Relaxed structures from a DFT study of S substituting for Si at the metastable form of the coincidence interface of C54 TiSi2(001) with N-terminated wurtzite AlN(000-1)

They can include metastable forms and reference structures, such as a clean host or a free molecule. Learned potentials proposed many of the starting structures, and made any amorphous part.

A slab (Al36N36SSi53Ti27, net moment 3 μB), relaxed in r2SCAN with the first 30 atoms held:
153
Lattice="9.5153 0 0 4.7153 8.2648 0 0 0 36.88" pbc="T T F"
N 11.171 5.067 13.536
N 3.264 2.288 13.556
N 4.846 5.055 13.551
N 8.016 5.071 13.63
N 9.573 7.799 13.648
N 6.41 7.801 13.685
N 6.425 2.31 13.767
N 9.617 2.317 13.761
N 12.746 7.788 13.779
Al 3.284 0.491 14.213
Al 4.761 3.267 14.203
Al 11.278 3.281 14.186
Al 6.401 5.943 14.205
Al 12.765 5.861 14.19
Al 9.617 5.959 14.163
Al 6.406 0.45 14.312
Al 9.639 0.461 14.348
Al 8.016 3.275 14.295
Si 3.304 4.128 16.388
Si 3.281 1.24 16.669
Si 5.774 5.519 16.674
Si 10.285 5.495 16.679
Si 0.882 0.023 16.814
Si 5.889 0.046 16.786
Ti 5.778 2.685 16.751
Ti 10.445 2.698 16.806
Si 8.1 3.957 16.783
Ti 8.064 6.863 16.813
Ti 12.829 6.898 16.798
Si 8.169 1.311 16.921
S 6.843 5.713 4.763
N 6.432 5.97 6.342
N 3.278 0.464 6.531
N 9.615 0.465 6.504
N 4.852 3.223 6.54
N 8.013 3.223 6.514
N 9.585 5.983 6.548
N 6.449 0.468 6.562
N 11.191 3.224 6.578
N 12.767 5.984 6.553
Al 3.315 2.273 6.866
Al 6.425 2.347 6.862
Al 9.563 2.266 6.859
Al 4.746 5.006 6.888
Al 8.103 4.998 6.933
Al 11.188 5.115 6.87
Al 9.536 7.798 6.865
Al 12.794 7.788 6.862
Al 6.402 7.914 6.874
N 3.243 2.308 8.843
N 6.452 2.278 8.834
N 9.609 2.304 8.829
N 11.174 5.036 8.845
N 4.871 5.073 8.823
N 7.988 5.052 8.844
N 6.395 7.78 8.807
N 9.605 7.826 8.838
N 12.736 7.838 8.836
Al 3.272 0.457 9.246
Al 4.86 3.216 9.235
Al 12.769 5.991 9.226
Al 6.458 0.47 9.341
Al 9.615 0.465 9.284
Al 8.019 3.207 9.306
Al 11.18 3.213 9.312
Al 6.426 5.981 9.342
Al 9.591 5.984 9.261
N 3.271 0.451 11.204
N 4.866 3.213 11.198
N 11.178 3.212 11.233
N 6.431 5.987 11.243
N 9.585 5.985 11.202
N 12.771 5.994 11.193
N 6.459 0.472 11.294
N 9.618 0.47 11.269
N 8.023 3.21 11.272
Al 3.27 2.291 11.648
Al 11.18 5.067 11.63
Al 4.837 5.055 11.652
Al 8.016 5.062 11.699
Al 6.412 7.815 11.74
Al 9.57 7.808 11.703
Al 6.429 2.308 11.75
Al 9.614 2.3 11.761
Al 12.759 7.799 11.756
Si 4.468 3.387 18.815
Ti 11.664 4.772 18.78
Ti 4.539 0.638 18.869
Si 2.229 2.039 18.874
Si 6.928 2.029 18.921
Si 9.267 3.375 18.926
Ti 6.905 4.777 18.888
Si 4.562 6.161 18.872
Si 9.325 6.168 18.887
Si 6.84 7.518 18.905
Si 11.612 7.511 18.917
Ti 9.309 0.635 19.023
Ti 2.16 0.65 21.034
Ti 6.935 0.63 21.047
Si 4.572 2.055 21
Si 2.109 3.393 21
Si 6.879 3.384 21.04
Ti 4.532 4.76 21.016
Ti 9.278 4.786 21.042
Si 11.701 6.132 21.005
Si 6.935 6.166 21.042
Si 9.232 7.527 21.026
Si 9.322 2.052 21.078
Si 4.483 7.474 21.078
Si 5.691 1.331 23.132
Ti 10.458 6.819 23.138
Si 0.949 1.315 23.169
Ti 3.344 2.716 23.152
Ti 8.103 2.719 23.179
Si 5.75 4.099 23.161
Si 10.523 4.096 23.159
Si 3.298 5.436 23.164
Si 8.055 5.439 23.178
Ti 5.708 6.822 23.183
Si 8.098 8.232 23.157
Si 12.859 8.223 23.18
Si 10.444 8.243 25.223
Si 3.309 1.33 25.284
Si 8.046 1.32 25.302
Ti 5.724 2.698 25.287
Ti 10.456 2.694 25.298
Si 3.358 4.104 25.334
Si 5.704 5.402 25.318
Si 10.464 5.434 25.304
Ti 8.079 6.844 25.306
Ti 12.863 6.832 25.313
Si 5.7 8.242 25.28
Si 8.134 4.106 25.351
Si 11.578 7.676 27.29
Ti 4.485 0.565 27.396
Ti 9.266 0.619 27.428
Si 4.497 3.268 27.441
Si 9.247 3.324 27.443
Si 9.364 6.146 27.437
Si 6.782 7.591 27.446
Si 2.141 1.941 27.458
Si 6.901 2.003 27.522
Ti 6.925 4.801 27.533
Si 4.721 6.171 27.476
Ti 11.715 4.917 27.553
Si 7.955 6.682 29.333
Si 12.934 6.976 29.317
Si 5.183 2.106 29.46
Si 2.213 3.179 29.547
Ti 4.496 4.593 29.544
Ti 9.397 4.622 29.515
Ti 10.395 7.484 29.482
Si 11.638 5.353 30.369
